Relaxed surfaces of NbTiAu (P4/nmm)

Miller indices refer to the conventional cell with roughly a = 3.3 Å, c = 9.4 Å. A slab's termination, or an adsorbate's site, needn't be the most stable one. Unless it was free, the lattice is the bulk crystal's, which may come from another functional.

A (001) slab (2 Au, 2 Nb and 2 Ti atoms), relaxed in RPBE:
6
Lattice="3.3732 0 0 0 3.3732 0 0 0 22.4786" pbc="T T F"
Au 0.843 0.843 7.363
Ti 2.53 2.53 8.894
Nb 0.843 0.843 10.457
Nb 2.53 2.53 12.022
Ti 0.843 0.843 13.585
Au 2.53 2.53 15.115

A (001) slab with H added as an adsorbate (8 Au, 1 H, 8 Nb and 8 Ti atoms), relaxed in RPBE with the first 12 atoms held:
25
Lattice="6.7463 0 0 0 6.7463 0 0 0 22.4786" pbc="T T F"
Au 0.843 0.843 6.113
Au 4.216 0.843 6.113
Au 0.843 4.216 6.113
Au 4.216 4.216 6.113
Ti 2.53 2.53 7.644
Ti 5.903 2.53 7.644
Ti 2.53 5.903 7.644
Ti 5.903 5.903 7.644
Nb 0.843 0.843 9.207
Nb 4.216 0.843 9.207
Nb 0.843 4.216 9.207
Nb 4.216 4.216 9.207
Nb 2.53 2.511 10.767
Nb 5.903 2.525 10.759
Nb 2.53 5.922 10.767
Nb 5.903 5.908 10.759
Ti 0.861 4.216 12.298
Ti 4.199 4.216 12.298
Ti 0.76 0.843 12.413
Ti 4.3 0.843 12.413
Au 2.53 2.539 13.856
Au 5.903 2.75 13.9
Au 5.903 5.683 13.9
Au 2.53 5.894 13.856
H 5.903 0.843 14.079

A (001) slab with H added as an adsorbate (8 Au, 1 H, 8 Nb and 8 Ti atoms), relaxed in RPBE with the first 12 atoms held:
25
Lattice="6.7463 0 0 0 6.7463 0 0 0 22.4786" pbc="T T F"
Au 0.843 0.843 6.113
Au 4.216 0.843 6.113
Au 0.843 4.216 6.113
Au 4.216 4.216 6.113
Ti 2.53 2.53 7.644
Ti 5.903 2.53 7.644
Ti 2.53 5.903 7.644
Ti 5.903 5.903 7.644
Nb 0.843 0.843 9.207
Nb 4.216 0.843 9.207
Nb 0.843 4.216 9.207
Nb 4.216 4.216 9.207
Nb 2.53 2.532 10.782
Nb 5.903 2.532 10.767
Nb 2.53 5.901 10.767
Nb 5.903 5.903 10.763
Ti 0.875 0.871 12.34
Ti 4.185 0.871 12.34
Ti 0.862 4.194 12.346
Ti 4.198 4.194 12.346
Au 5.903 5.922 13.815
Au 5.903 2.516 13.853
Au 2.53 2.555 13.929
Au 2.53 5.91 13.853
H 2.53 2.657 15.565

A (001) slab with H added as an adsorbate (8 Au, 1 H, 8 Nb and 8 Ti atoms), relaxed in RPBE with the first 12 atoms held:
25
Lattice="6.7463 0 0 0 6.7463 0 0 0 22.4786" pbc="T T F"
Au 0.843 0.843 6.113
Au 4.216 0.843 6.113
Au 0.843 4.216 6.113
Au 4.216 4.216 6.113
Ti 2.53 2.53 7.644
Ti 5.903 2.53 7.644
Ti 2.53 5.903 7.644
Ti 5.903 5.903 7.644
Nb 0.843 0.843 9.207
Nb 4.216 0.843 9.207
Nb 0.843 4.216 9.207
Nb 4.216 4.216 9.207
Nb 2.523 2.523 10.76
Nb 5.91 2.523 10.76
Nb 2.523 5.91 10.76
Nb 5.91 5.91 10.76
Ti 4.216 0.843 12.32
Ti 0.843 4.216 12.32
Ti 0.843 0.843 12.413
Ti 4.216 4.216 12.378
Au 2.556 2.556 13.851
Au 5.877 2.556 13.851
Au 2.556 5.877 13.851
Au 5.877 5.877 13.851
H 0.843 0.843 14.344

A (001) slab with Cl added as an adsorbate (8 Au, 1 Cl, 8 Nb and 8 Ti atoms), relaxed in RPBE with the first 12 atoms held:
25
Lattice="6.7463 0 0 0 6.7463 0 0 0 22.4786" pbc="T T F"
Au 0.843 0.843 6.113
Au 4.216 0.843 6.113
Au 0.843 4.216 6.113
Au 4.216 4.216 6.113
Ti 2.53 2.53 7.644
Ti 5.903 2.53 7.644
Ti 2.53 5.903 7.644
Ti 5.903 5.903 7.644
Nb 0.843 0.843 9.207
Nb 4.216 0.843 9.207
Nb 0.843 4.216 9.207
Nb 4.216 4.216 9.207
Nb 2.506 2.507 10.772
Nb 5.924 2.507 10.772
Nb 2.506 5.926 10.772
Nb 5.924 5.926 10.772
Ti 4.214 0.843 12.312
Ti 0.841 4.216 12.311
Ti 4.215 4.216 12.262
Ti 0.842 0.843 12.541
Au 2.676 2.679 13.84
Au 5.754 2.678 13.839
Au 2.676 5.754 13.84
Au 5.754 5.755 13.839
Cl 0.833 0.843 15.189

A (001) slab with Cl added as an adsorbate (8 Au, 1 Cl, 8 Nb and 8 Ti atoms), relaxed in RPBE with the first 12 atoms held:
25
Lattice="6.7463 0 0 0 6.7463 0 0 0 22.4786" pbc="T T F"
Au 0.843 0.843 6.113
Au 4.216 0.843 6.113
Au 0.843 4.216 6.113
Au 4.216 4.216 6.113
Ti 2.53 2.53 7.644
Ti 5.903 2.53 7.644
Ti 2.53 5.903 7.644
Ti 5.903 5.903 7.644
Nb 0.843 0.843 9.207
Nb 4.216 0.843 9.207
Nb 0.843 4.216 9.207
Nb 4.216 4.216 9.207
Nb 2.531 2.522 10.789
Nb 5.904 2.527 10.763
Nb 2.531 5.911 10.789
Nb 5.904 5.905 10.763
Ti 0.81 0.843 12.329
Ti 4.249 0.843 12.326
Ti 0.899 4.216 12.339
Ti 4.161 4.216 12.341
Au 2.531 2.541 13.883
Au 5.9 2.612 13.853
Au 5.9 5.821 13.853
Au 2.531 5.892 13.883
Cl 2.491 0.843 15.848
